Relaxed surfaces of V5Ge (P42/mmc)

Miller indices refer to the conventional cell with roughly a = 4.7 Å, c = 14.2 Å. A slab's termination, or an adsorbate's site, needn't be the most stable one. Unless it was free, the lattice is the bulk crystal's, which may come from another functional.

A (104) slab (16 Ge and 80 V atoms, net moment 21.1 μB), relaxed in r2SCAN with the first 36 atoms held:
96
Lattice="4.741 0 0 0 23.6902 0 0 0 26.3664" pbc="T T F"
V 2.371 4.714 11.286
V 0 10.637 11.286
V 0 22.482 11.286
V 2.371 0.456 11.57
V 1.162 19.85 11.726
V 3.579 19.85 11.726
Ge 0 8.036 11.767
V 2.371 15.592 12.01
V 0 5.41 12.215
Ge 2.371 11.34 12.225
V 0 17.255 12.215
V 2.371 7.037 12.451
V 1.208 2.816 12.707
V 3.533 2.816 12.707
V 0 14.662 12.707
V 2.371 22.286 12.963
V 0 0.223 13.198
V 0 12.068 13.198
Ge 2.371 17.983 13.188
V 2.371 13.731 13.404
Ge 0 21.287 13.646
V 1.162 9.473 13.687
V 3.579 9.473 13.687
V 2.371 5.177 13.843
V 2.371 0.919 14.127
V 0 6.841 14.127
V 0 18.686 14.127
V 2.371 20.351 14.412
Ge 0 4.241 14.609
V 1.162 16.055 14.568
V 3.579 16.055 14.568
V 2.371 11.797 14.851
V 0 1.614 15.057
Ge 2.371 7.545 15.067
V 0 13.459 15.057
V 2.371 3.242 15.292
V 2.371 6.401 7.497
V 0 7.646 7.545
Ge 2.371 1.783 7.634
Ge 0 5.086 7.973
V 1.207 17.091 8.182
V 3.534 17.091 8.182
V 2.371 12.871 8.277
V 0 2.393 8.415
V 2.371 8.573 8.393
V 0 14.351 8.459
V 2.371 4.212 8.687
Ge 0 11.747 8.867
V 1.098 0.002 9.012
V 3.643 0.002 9.012
V 2.371 19.494 9.113
V 0 20.963 9.324
V 0 9.124 9.384
Ge 2.371 15.144 9.437
V 2.371 10.934 9.683
V 0 18.558 9.832
V 1.197 6.581 9.886
V 3.544 6.581 9.886
V 2.371 2.392 10.121
V 0 3.991 10.324
V 0 15.871 10.327
Ge 2.371 21.79 10.37
V 2.371 17.564 10.552
V 1.164 13.241 10.834
V 3.577 13.241 10.834
Ge 0 1.419 10.866
V 2.371 8.993 10.943
V 0 10.838 15.526
V 1.195 22.717 15.544
V 3.546 22.717 15.544
V 2.371 18.419 15.806
Ge 2.371 14.194 15.993
V 0 20.117 16.047
V 0 8.276 16.129
V 2.371 9.945 16.35
V 1.17 5.67 16.482
V 3.571 5.67 16.482
Ge 0 17.446 16.468
V 2.371 1.339 16.678
V 0 3.081 16.946
V 0 14.863 16.993
V 2.371 20.851 16.973
V 1.091 12.273 17.303
V 3.65 12.273 17.303
V 2.371 16.469 17.259
Ge 0 0.469 17.456
V 2.371 7.926 17.631
Ge 2.371 3.722 17.907
V 0 21.564 17.921
V 0 9.864 17.965
V 2.371 22.979 18.027
V 1.178 18.985 18.203
V 3.563 18.985 18.203
V 0 7.107 18.37
V 0 4.737 18.73
V 2.371 6.099 19.034

A (203) slab (20 Ge and 100 V atoms, net moment 19.2 μB), relaxed in r2SCAN with the first 48 atoms held:
120
Lattice="4.741 0 0 0 31.7591 0 0 0 24.6422" pbc="T T F"
V 2.371 2.642 10.443
V 1.162 5.241 10.445
V 3.579 5.241 10.445
V 2.371 29.071 10.424
V 2.371 7.973 10.461
V 2.371 10.571 10.464
V 2.371 13.17 10.466
V 1.162 15.902 10.482
V 3.579 15.902 10.482
V 2.371 18.501 10.484
Ge 2.371 21.167 10.468
V 2.371 23.831 10.503
V 1.208 26.451 10.464
V 3.533 26.451 10.464
Ge 2.371 31.736 10.459
V 0 1.063 11.004
V 0 11.609 10.983
V 0 22.216 10.994
Ge 0 7.385 11.519
V 0 17.98 11.523
Ge 0 28.576 11.528
V 0 3.139 12.043
V 0 13.745 12.053
V 0 24.352 12.063
V 2.371 12.13 12.544
V 2.371 1.56 12.603
Ge 2.371 4.225 12.588
V 2.371 6.89 12.623
V 1.208 9.51 12.583
V 3.533 9.51 12.583
Ge 2.371 14.794 12.579
V 2.371 17.46 12.563
V 1.162 20.059 12.565
V 3.579 20.059 12.565
V 2.371 22.791 12.581
V 2.371 25.389 12.583
V 2.371 27.988 12.585
V 1.162 30.72 12.602
V 3.579 30.72 12.602
V 0 5.275 13.113
V 0 15.881 13.123
V 0 26.427 13.103
V 0 1.039 13.643
Ge 0 11.634 13.647
Ge 0 22.203 13.639
V 0 7.411 14.183
V 0 17.957 14.163
V 0 28.563 14.173
V 0 20.116 7.297
Ge 0 9.578 7.422
Ge 0 30.71 7.418
V 0 26.421 7.864
V 0 5.1 8.003
V 0 15.843 7.952
V 2.371 3.712 8.305
Ge 2.371 6.383 8.332
V 2.371 9.1 8.312
V 2.371 14.335 8.308
Ge 2.371 16.974 8.262
V 2.371 25.046 8.344
V 2.371 27.571 8.286
V 2.371 30.269 8.306
V 1.219 1.021 8.431
V 3.522 1.021 8.431
V 2.371 19.638 8.369
V 1.195 11.596 8.47
V 3.546 11.596 8.47
V 1.159 22.212 8.46
V 3.582 22.212 8.46
V 0 7.393 8.882
V 0 17.956 8.897
V 0 28.543 8.87
V 0 3.144 9.373
Ge 0 13.753 9.422
Ge 0 24.351 9.439
V 0 20.046 9.879
V 0 9.484 9.991
V 0 30.678 9.996
Ge 2.371 19.052 14.636
Ge 2.371 29.629 14.618
V 2.371 0.492 14.748
V 1.17 3.102 14.697
V 3.571 3.102 14.697
V 2.371 5.82 14.731
V 2.371 8.512 14.704
V 1.175 13.769 14.737
V 3.566 13.769 14.737
V 2.371 16.367 14.743
V 1.2 24.309 14.695
V 3.541 24.309 14.695
V 2.371 26.944 14.716
V 2.371 11.121 14.767
V 2.371 21.702 14.825
V 0 9.589 15.317
V 0 20.102 15.291
V 0 30.683 15.29
Ge 0 5.264 15.725
Ge 0 26.415 15.74
V 0 15.851 15.792
V 0 1.014 16.242
V 0 11.72 16.245
V 0 22.279 16.276
V 1.147 7.417 16.614
V 3.594 7.417 16.614
V 1.235 17.925 16.682
V 3.506 17.925 16.682
V 1.252 28.524 16.669
V 3.489 28.524 16.669
V 2.371 9.99 16.848
V 2.371 23.201 16.83
V 2.371 25.742 16.781
V 2.371 31.025 16.837
Ge 2.371 2.048 16.94
V 2.371 4.705 16.859
Ge 2.371 12.667 16.935
V 2.371 15.314 16.881
V 2.371 20.445 16.889
V 0 3.193 17.219
V 0 13.915 17.199
V 0 24.325 17.331

A (105) slab (20 Ge and 100 V atoms, net moment 5 μB), relaxed in r2SCAN with the first 44 atoms held:
120
Lattice="4.741 0 0 0 27.6319 0 0 0 26.7404" pbc="T T F"
V 0 18.901 11.157
Ge 2.371 2.427 11.332
Ge 0 16.243 11.332
V 0 13.606 11.543
V 2.371 6.679 11.555
V 1.162 10.943 11.71
V 3.579 10.943 11.71
V 0 8.311 11.93
V 2.371 15.232 11.997
V 0 5.681 12.152
V 2.371 19.497 12.152
V 2.371 23.762 12.307
V 0 3.051 12.375
V 1.162 0.42 12.594
V 3.579 0.42 12.594
V 2.371 4.684 12.75
V 0 25.388 12.761
Ge 2.371 8.936 12.973
Ge 0 22.752 12.973
V 0 20.094 13.148
V 2.371 13.239 13.191
V 1.208 17.464 13.37
V 3.533 17.464 13.37
V 2.371 21.689 13.55
V 0 14.834 13.593
Ge 0 12.175 13.768
Ge 2.371 25.991 13.768
V 2.371 2.611 13.991
V 0 9.539 13.979
V 1.162 6.876 14.147
V 3.579 6.876 14.147
V 0 4.244 14.366
V 2.371 11.165 14.433
V 0 1.614 14.588
V 2.371 15.43 14.588
V 2.371 19.695 14.744
V 0 26.616 14.811
V 1.162 23.984 15.03
V 3.579 23.984 15.03
V 2.371 0.617 15.186
V 0 21.321 15.197
Ge 2.371 4.869 15.409
Ge 0 18.685 15.409
V 0 16.026 15.584
V 2.371 27.596 7.28
V 0 11.046 7.524
V 2.371 4.266 7.577
V 0 5.793 7.881
V 1.176 8.539 7.86
V 3.565 8.539 7.86
Ge 0 3.192 7.991
V 2.371 12.955 7.968
Ge 2.371 16.983 8.225
V 0 0.54 8.301
V 2.371 21.516 8.475
V 0 22.914 8.634
V 1.128 25.584 8.626
V 3.613 25.584 8.626
V 2.371 2.264 8.711
Ge 2.371 6.476 8.916
Ge 0 20.244 8.878
V 2.371 10.8 9.04
V 0 17.582 9.022
V 0 12.458 9.39
V 1.226 15.02 9.389
V 3.515 15.02 9.389
V 2.371 19.281 9.502
V 0 9.82 9.721
V 2.371 23.58 9.701
V 2.371 0.2 9.804
V 0 7.111 9.916
V 1.153 4.463 10.124
V 3.588 4.463 10.124
V 0 1.819 10.286
V 2.371 8.755 10.289
Ge 2.371 12.972 10.573
Ge 0 26.838 10.596
V 0 24.153 10.693
V 2.371 17.345 10.78
V 1.199 21.521 10.923
V 3.542 21.521 10.923
V 2.371 25.755 11.112
V 2.371 9.165 15.625
V 1.199 13.415 15.826
V 3.542 13.415 15.826
V 0 10.779 16.046
V 2.371 17.595 15.99
Ge 0 8.09 16.142
Ge 2.371 21.951 16.178
V 2.371 26.174 16.446
V 0 5.48 16.481
V 1.169 2.823 16.618
V 3.572 2.823 16.618
V 0 0.217 16.809
V 2.371 7.099 16.904
V 2.371 11.362 17.024
V 0 25.142 16.998
V 2.371 15.669 17.245
V 1.165 19.916 17.346
V 3.576 19.916 17.346
V 0 22.504 17.385
V 0 17.414 17.727
V 2.371 24.149 17.709
Ge 2.371 0.784 17.809
Ge 0 14.704 17.866
V 2.371 5.072 18.028
V 1.133 9.362 18.105
V 3.608 9.362 18.105
V 0 12.022 18.085
V 2.371 13.41 18.282
V 0 6.815 18.441
Ge 2.371 17.966 18.539
Ge 0 4.056 18.744
V 2.371 22.063 18.821
V 0 1.398 18.862
V 1.088 26.373 18.918
V 3.653 26.373 18.918
V 2.371 2.957 19.142
V 0 20.809 19.313
V 0 23.868 19.337

A (102) slab (12 Ge and 60 V atoms, net moment 12 μB), relaxed in r2SCAN with the first 26 atoms held:
72
Lattice="4.741 0 0 0 17.0733 0 0 0 26.063" pbc="T T F"
V 2.371 11.862 10.898
V 2.371 14.44 11.223
V 2.371 17.019 11.548
V 1.162 2.654 11.903
V 3.579 2.654 11.903
V 0 6.869 11.867
Ge 0 11.148 11.874
V 0 15.405 11.867
V 2.371 5.233 12.227
Ge 2.371 7.88 12.542
V 2.371 10.519 12.908
V 0 0.319 13.194
V 0 4.587 13.194
V 0 8.855 13.194
V 1.208 13.124 13.194
V 3.533 13.124 13.194
V 2.371 15.728 13.48
Ge 2.371 1.295 13.846
V 2.371 3.941 14.161
V 0 2.305 14.521
V 1.162 6.52 14.485
V 3.579 6.52 14.485
V 0 10.842 14.521
Ge 0 15.1 14.514
V 2.371 9.229 14.84
V 2.371 11.807 15.165
V 2.371 16.896 7.357
V 2.371 2.665 7.566
V 0 0.999 7.934
V 1.204 5.266 8.061
V 3.537 5.266 8.061
V 0 9.339 8.104
Ge 0 13.889 8.065
V 2.371 7.927 8.219
Ge 2.371 10.577 8.584
V 2.371 13.301 8.852
V 0 2.916 9.188
V 0 7.219 9.216
V 0 11.522 9.241
V 2.371 1.281 9.441
V 1.189 15.769 9.354
V 3.552 15.769 9.354
Ge 2.371 3.914 9.95
V 2.371 6.597 10.198
V 0 4.949 10.541
V 1.185 9.172 10.539
V 3.556 9.172 10.539
Ge 0 0.681 10.597
V 0 13.42 10.599
V 2.371 14.384 15.55
Ge 0 8.494 15.783
V 0 12.834 15.78
V 1.183 0.005 15.853
V 3.558 0.005 15.853
V 0 4.223 15.87
V 2.371 2.575 16.19
Ge 2.371 5.271 16.409
V 2.371 7.871 16.956
V 1.173 10.491 17.049
V 3.568 10.491 17.049
V 0 1.927 17.169
V 0 6.256 17.199
V 0 14.745 17.154
V 2.371 12.99 17.517
Ge 2.371 15.685 17.835
V 2.371 1.255 18.177
V 1.243 3.901 18.306
V 3.498 3.901 18.306
Ge 0 12.391 18.317
V 0 16.927 18.325
V 0 8.315 18.413
V 2.371 6.357 18.784
